Relaxed structures: TlAt

In TlAt, every At atom was replaced by Br or I. Each began in the structure of TlAt, and the atoms and the lattice relaxed within its symmetry.

TlAt (Fm-3m), relaxed in SOGGA (VASP):
{"group": "Fm-3m", "cell": {"a": 6.934}, "sites": [["At", "4b", 0, 0, 0.5], ["Tl", "4a", 0, 0, 0]]}

TlAt (Fm-3m), relaxed in r2SCAN+rVV10 (VASP):
{"group": "Fm-3m", "cell": {"a": 7.072}, "sites": [["At", "4b", 0, 0, 0.5], ["Tl", "4a", 0, 0, 0]]}

TlAt (Fm-3m), relaxed in optB88-vdW (CP2K):
{"group": "Fm-3m", "cell": {"a": 7.17}, "sites": [["At", "4b", 0, 0, 0.5], ["Tl", "4a", 0, 0, 0]]}

TlBr (Fm-3m), relaxed in SOGGA (VASP):
{"group": "Fm-3m", "cell": {"a": 6.532}, "sites": [["Br", "4b", 0, 0, 0.5], ["Tl", "4a", 0, 0, 0]]}

TlBr (Fm-3m), relaxed in PBEsol+SOC (VASP):
{"group": "Fm-3m", "cell": {"a": 6.541}, "sites": [["Br", "4b", 0, 0, 0.5], ["Tl", "4a", 0, 0, 0]]}

TlBr (Fm-3m), relaxed in r2SCAN+rVV10 (VASP):
{"group": "Fm-3m", "cell": {"a": 6.612}, "sites": [["Br", "4b", 0, 0, 0.5], ["Tl", "4a", 0, 0, 0]]}

TlBr (Fm-3m), relaxed in HSE06 (VASP):
{"group": "Fm-3m", "cell": {"a": 6.756}, "sites": [["Br", "4b", 0, 0, 0.5], ["Tl", "4a", 0, 0, 0]]}

TlBr (Fm-3m), relaxed in optB88-vdW (CP2K):
{"group": "Fm-3m", "cell": {"a": 6.686}, "sites": [["Br", "4b", 0, 0, 0.5], ["Tl", "4a", 0, 0, 0]]}

TlI (Fm-3m), relaxed in r2SCAN (our DFT code):
{"group": "Fm-3m", "cell": {"a": 7.052}, "sites": [["I", "4b", 0, 0, 0.5], ["Tl", "4a", 0, 0, 0]]}

TlI (Fm-3m), relaxed in PBEsol (our DFT code):
{"group": "Fm-3m", "cell": {"a": 6.884}, "sites": [["I", "4b", 0, 0, 0.5], ["Tl", "4a", 0, 0, 0]]}

TlI (Fm-3m), relaxed in SOGGA (VASP):
{"group": "Fm-3m", "cell": {"a": 6.845}, "sites": [["I", "4b", 0, 0, 0.5], ["Tl", "4a", 0, 0, 0]]}

TlI (Fm-3m), relaxed in PBEsol+SOC (VASP):
{"group": "Fm-3m", "cell": {"a": 6.863}, "sites": [["I", "4b", 0, 0, 0.5], ["Tl", "4a", 0, 0, 0]]}

TlI (Fm-3m), relaxed in HSE06 (VASP):
{"group": "Fm-3m", "cell": {"a": 7.104}, "sites": [["I", "4b", 0, 0, 0.5], ["Tl", "4a", 0, 0, 0]]}

TlI (Fm-3m), relaxed in optB88-vdW (CP2K):
{"group": "Fm-3m", "cell": {"a": 7.052}, "sites": [["I", "4b", 0, 0, 0.5], ["Tl", "4a", 0, 0, 0]]}

TlI (Fm-3m), held on the lattice of TlAt, relaxed in r2SCAN (our DFT code):
{"group": "Fm-3m", "cell": {"a": 7.162}, "sites": [["I", "4b", 0, 0, 0.5], ["Tl", "4a", 0, 0, 0]]}

TlI (Fm-3m), held on the lattice of TlAt, relaxed in PBEsol (our DFT code):
{"group": "Fm-3m", "cell": {"a": 6.983}, "sites": [["I", "4b", 0, 0, 0.5], ["Tl", "4a", 0, 0, 0]]}

TlI (Fm-3m), held on the lattice of TlAt, relaxed in SOGGA (VASP):
{"group": "Fm-3m", "cell": {"a": 6.934}, "sites": [["I", "4b", 0, 0, 0.5], ["Tl", "4a", 0, 0, 0]]}

TlI (Fm-3m), held on the lattice of TlAt, relaxed in PBEsol+SOC (VASP):
{"group": "Fm-3m", "cell": {"a": 6.961}, "sites": [["I", "4b", 0, 0, 0.5], ["Tl", "4a", 0, 0, 0]]}

TlI (Fm-3m), held on the lattice of TlAt, relaxed in r2SCAN+rVV10 (VASP):
{"group": "Fm-3m", "cell": {"a": 7.07}, "sites": [["I", "4b", 0, 0, 0.5], ["Tl", "4a", 0, 0, 0]]}

TlI (Fm-3m), held on the lattice of TlAt, relaxed in HSE06 (VASP):
{"group": "Fm-3m", "cell": {"a": 7.197}, "sites": [["I", "4b", 0, 0, 0.5], ["Tl", "4a", 0, 0, 0]]}

TlI (Fm-3m), held on the lattice of TlAt, relaxed in optB88-vdW (CP2K):
{"group": "Fm-3m", "cell": {"a": 7.168}, "sites": [["I", "4b", 0, 0, 0.5], ["Tl", "4a", 0, 0, 0]]}
